Relaxed crystal structures

Ti4As3 (I-43d), relaxed in r2SCAN:
{"group": "I-43d", "cell": {"a": 7.662}, "sites": [["Ti", "16c", 0.075, 0.075, 0.075], ["As", "12a", 0.375, 0, 0.25]]}

Zr2Ti2As3 (I213), relaxed in r2SCAN:
{"group": "I2_13", "cell": {"a": 7.948}, "sites": [["As", "12b", 0.3788, 0, 0.25], ["Zr", "8a", 0.0718, 0.0718, 0.0718], ["Ti", "8a", 0.3224, 0.3224, 0.3224]]}

Zr4As3 (I-43d), relaxed in r2SCAN:
{"group": "I-43d", "cell": {"a": 8.162}, "sites": [["Zr", "16c", 0.0693, 0.0693, 0.0693], ["As", "12a", 0.375, 0, 0.25]]}

Rh3Sb2S2 (I213), relaxed in r2SCAN:
{"group": "I2_13", "cell": {"a": 8.066}, "sites": [["Rh", "12b", 0.2999, 0, 0.25], ["Sb", "8a", -0.007, -0.007, -0.007], ["S", "8a", 0.2812, 0.2812, 0.2812]]}

Ba4Bi3 (I-43d), relaxed in r2SCAN:
{"group": "I-43d", "cell": {"a": 10.678}, "sites": [["Ba", "16c", 0.0726, 0.0726, 0.0726], ["Bi", "12a", 0.375, 0, 0.25]]}

Rb2Ba2Bi3 (I213), relaxed in r2SCAN:
{"group": "I2_13", "cell": {"a": 10.868}, "sites": [["Bi", "12b", 0.4257, 0, 0.25], ["Rb", "8a", 0.0853, 0.0853, 0.0853], ["Ba", "8a", 0.3098, 0.3098, 0.3098]]}

Ni3Sb2S2 (I213), relaxed in r2SCAN:
{"group": "I2_13", "cell": {"a": 7.833}, "sites": [["Ni", "12b", 0.2796, 0, 0.25], ["Sb", "8a", 0.0106, 0.0106, 0.0106], ["S", "8a", 0.2751, 0.2751, 0.2751]]}

Rh3Sn2Ge2 (I213), relaxed in r2SCAN:
{"group": "I2_13", "cell": {"a": 7.87}, "sites": [["Rh", "12b", 0.4705, 0, 0.25], ["Sn", "8a", 0.0777, 0.0777, 0.0777], ["Ge", "8a", 0.2877, 0.2877, 0.2877]]}

Ti2Nb2As3 (I213), relaxed in r2SCAN:
{"group": "I2_13", "cell": {"a": 7.77}, "sites": [["As", "12b", 0.3804, 0, 0.25], ["Nb", "8a", 0.0825, 0.0825, 0.0825], ["Ti", "8a", 0.3266, 0.3266, 0.3266]]}

Ti2Nb2As3 (I213), relaxed in PBEsol:
{"group": "I2_13", "cell": {"a": 7.686}, "sites": [["As", "12b", 0.3818, 0, 0.25], ["Nb", "8a", 0.0811, 0.0811, 0.0811], ["Ti", "8a", 0.3258, 0.3258, 0.3258]]}

Sc2Ti2As3 (I213), relaxed in PBEsol:
{"group": "I2_13", "cell": {"a": 7.82}, "sites": [["As", "12b", 0.3808, 0, 0.25], ["Sc", "8a", 0.0715, 0.0715, 0.0715], ["Ti", "8a", 0.3227, 0.3227, 0.3227]]}

Sc2Ti2As3 (I213), relaxed in r2SCAN:
{"group": "I2_13", "cell": {"a": 7.902}, "sites": [["As", "12b", 0.3795, 0, 0.25], ["Sc", "8a", 0.0706, 0.0706, 0.0706], ["Ti", "8a", 0.3237, 0.3237, 0.3237]]}
